Relaxed structures: Cmcm YSi(010) on Fm-3m Cu(100)

5 cells of YSi(010) on 13 of Cu(100), with [101] along [01-3]; the film is strained by +2.8% and −1.8% in the plane and +0.1% along its normal. The learned potential PET-MAD placed the film on the substrate, for up to three pairs of terminations. DFT then relaxed up to 6 Å on each side of the interface, with the rest of the substrate held and the rest of the film rigid, and the same atoms of each slab alone.

The interface (91 Cu, 30 Si and 30 Y atoms), relaxed in r2SCAN+rVV10:
151
Lattice="2.5239 5.0479 0 -12.6197 7.5718 0 0 0 40.32" pbc="T T F"
Cu -2.524 2.523 7.103
Cu 0 2.523 7.103
Cu -7.572 5.047 7.103
Cu -5.048 5.047 7.103
Cu -2.524 5.047 7.103
Cu 0 5.047 7.103
Cu 2.524 5.047 7.103
Cu -10.096 7.571 7.103
Cu -7.572 7.571 7.103
Cu -5.048 7.571 7.103
Cu -2.524 7.571 7.103
Cu -10.096 10.095 7.103
Cu -7.572 10.095 7.103
Cu -1.263 1.261 8.821
Cu -3.787 3.784 8.821
Cu -1.263 3.784 8.821
Cu 1.261 3.784 8.821
Cu -8.834 6.308 8.821
Cu -6.311 6.308 8.821
Cu -3.787 6.308 8.821
Cu -1.263 6.308 8.821
Cu -11.358 8.832 8.821
Cu -8.834 8.832 8.821
Cu -6.311 8.832 8.821
Cu -3.787 8.832 8.821
Cu -8.834 11.356 8.821
Cu 0.001 0.001 10.599
Cu -2.523 2.525 10.599
Cu 0.001 2.525 10.599
Cu -7.571 5.049 10.599
Cu -5.047 5.049 10.599
Cu -2.523 5.049 10.599
Cu 0.001 5.049 10.599
Cu -10.095 7.573 10.599
Cu -7.571 7.573 10.599
Cu -5.047 7.573 10.599
Cu -2.523 7.573 10.599
Cu -10.095 10.097 10.599
Cu -7.571 10.097 10.599
Cu -1.262 1.262 12.353
Cu -6.31 3.786 12.353
Cu -3.786 3.786 12.353
Cu -1.262 3.786 12.353
Cu 1.262 3.786 12.353
Cu -8.834 6.31 12.353
Cu -6.31 6.31 12.353
Cu -3.786 6.31 12.353
Cu -1.262 6.31 12.353
Cu -11.358 8.834 12.353
Cu -8.834 8.834 12.353
Cu -6.31 8.834 12.353
Cu -8.834 11.358 12.353
Cu -2.525 2.519 14.111
Cu -0.004 2.517 14.138
Cu -5.058 5.032 14.121
Cu 0.001 5.045 14.12
Cu -7.571 5.053 14.118
Cu -2.515 5.064 14.124
Cu -12.617 7.572 14.127
Cu -10.103 7.566 14.117
Cu -7.572 7.58 14.142
Cu -5.048 7.576 14.116
Cu -2.527 7.57 14.119
Cu -10.089 10.109 14.123
Cu -7.58 10.094 14.122
Cu -3.793 3.746 15.837
Cu -1.338 1.245 15.913
Cu -1.274 3.806 15.863
Cu 1.297 3.816 15.886
Cu -8.883 6.292 15.864
Cu -6.28 6.285 15.869
Cu -3.784 6.346 15.855
Cu -11.332 8.805 15.86
Cu -8.861 8.877 15.891
Cu -6.258 8.86 15.899
Cu -1.21 6.318 15.956
Cu -3.847 8.823 15.955
Cu -8.831 11.35 15.982
Cu -0.026 2.546 17.38
Cu -7.542 7.555 17.364
Cu -2.53 5.015 17.48
Cu -5 5.056 17.508
Cu 0.018 0.057 17.621
Cu -2.557 7.58 17.607
Cu -7.582 10.07 17.714
Cu -7.644 5.097 17.765
Cu -10.015 7.593 17.755
Cu -10.2 10.039 17.765
Cu -2.602 2.58 17.903
Cu 0.099 5.005 17.967
Cu -5.053 7.493 18.004
Y -0.423 2.314 19.91
Y -5.96 4.329 19.918
Y -1.964 5.892 19.916
Y -7.517 7.898 19.904
Y -9.008 11.429 19.923
Si -3.171 3.313 20.532
Si 0.793 4.872 20.527
Si -8.748 5.353 20.511
Si -4.757 6.909 20.544
Si -10.269 8.902 20.525
Si -2.454 1.57 22.13
Si -3.969 5.115 22.121
Si -9.515 7.127 22.127
Si -5.487 8.654 22.126
Si -11.043 10.672 22.12
Y -1.197 4.099 22.82
Y -6.744 6.127 22.817
Y -2.708 7.637 22.821
Y -12.294 8.143 22.816
Y -8.264 9.655 22.817
Y -2.456 1.58 25.117
Y -3.97 5.114 25.117
Y -9.523 7.133 25.117
Y -5.485 8.647 25.117
Y -11.037 10.666 25.117
Si -1.194 4.104 25.798
Si -6.747 6.123 25.798
Si -2.708 7.638 25.798
Si -12.299 8.142 25.798
Si -8.261 9.657 25.798
Si -0.437 2.337 27.395
Si -5.989 4.356 27.395
Si -1.951 5.871 27.395
Si -7.504 7.89 27.395
Si -9.018 11.423 27.395
Y -3.213 3.347 28.075
Y 0.825 4.861 28.075
Y -8.766 5.366 28.075
Y -4.727 6.88 28.075
Y -10.28 8.899 28.075
Y -0.438 2.339 30.37
Y -5.99 4.358 30.37
Y -1.952 5.872 30.37
Y -7.505 7.891 30.37
Y -9.019 11.425 30.37
Si -3.213 3.349 31.077
Si 0.825 4.863 31.077
Si -8.766 5.368 31.077
Si -4.728 6.883 31.077
Si -10.28 8.902 31.077
Si -2.457 1.584 32.647
Si -3.971 5.117 32.647
Si -9.524 7.136 32.647
Si -5.485 8.651 32.647
Si -11.038 10.67 32.647
Y -1.194 4.109 33.249
Y -6.746 6.128 33.249
Y -2.708 7.642 33.249
Y -12.299 8.147 33.249
Y -8.261 9.661 33.249

The strained slab of Cmcm YSi(010) alone (30 Si and 30 Y atoms), relaxed in r2SCAN+rVV10:
60
Lattice="2.5239 5.0479 0 -12.6197 7.5718 0 0 0 26.88" pbc="T T F"
Y -0.445 2.343 6.781
Y -5.998 4.362 6.781
Y -1.96 5.877 6.781
Y -7.513 7.896 6.781
Y -9.027 11.43 6.781
Si -3.222 3.353 7.362
Si 0.817 4.867 7.362
Si -8.774 5.372 7.362
Si -4.736 6.886 7.362
Si -10.289 8.905 7.362
Si -2.465 1.586 8.973
Si -3.979 5.12 8.973
Si -9.532 7.139 8.973
Si -5.494 8.653 8.973
Si -11.046 10.672 8.973
Y -1.203 4.11 9.655
Y -6.755 6.129 9.655
Y -2.717 7.644 9.655
Y -12.308 8.148 9.655
Y -8.27 9.663 9.655
Y -2.465 1.585 11.961
Y -3.979 5.118 11.961
Y -9.532 7.137 11.961
Y -5.494 8.652 11.961
Y -11.046 10.671 11.961
Si -1.203 4.109 12.642
Si -6.755 6.128 12.642
Si -2.717 7.642 12.642
Si -12.308 8.147 12.642
Si -8.27 9.661 12.642
Si -0.446 2.342 14.239
Si -5.998 4.361 14.239
Si -1.96 5.875 14.239
Si -7.513 7.894 14.239
Si -9.027 11.428 14.239
Y -3.222 3.351 14.919
Y 0.816 4.866 14.919
Y -8.775 5.37 14.919
Y -4.736 6.885 14.919
Y -10.289 8.904 14.919
Y -0.447 2.343 17.214
Y -5.999 4.362 17.214
Y -1.961 5.877 17.214
Y -7.514 7.896 17.214
Y -9.028 11.429 17.214
Si -3.222 3.354 17.921
Si 0.816 4.868 17.921
Si -8.775 5.373 17.921
Si -4.736 6.887 17.921
Si -10.289 8.906 17.921
Si -2.465 1.588 19.491
Si -3.98 5.122 19.491
Si -9.532 7.141 19.491
Si -5.494 8.655 19.491
Si -11.047 10.674 19.491
Y -1.203 4.113 20.093
Y -6.755 6.132 20.093
Y -2.717 7.647 20.093
Y -12.308 8.151 20.093
Y -8.27 9.666 20.093
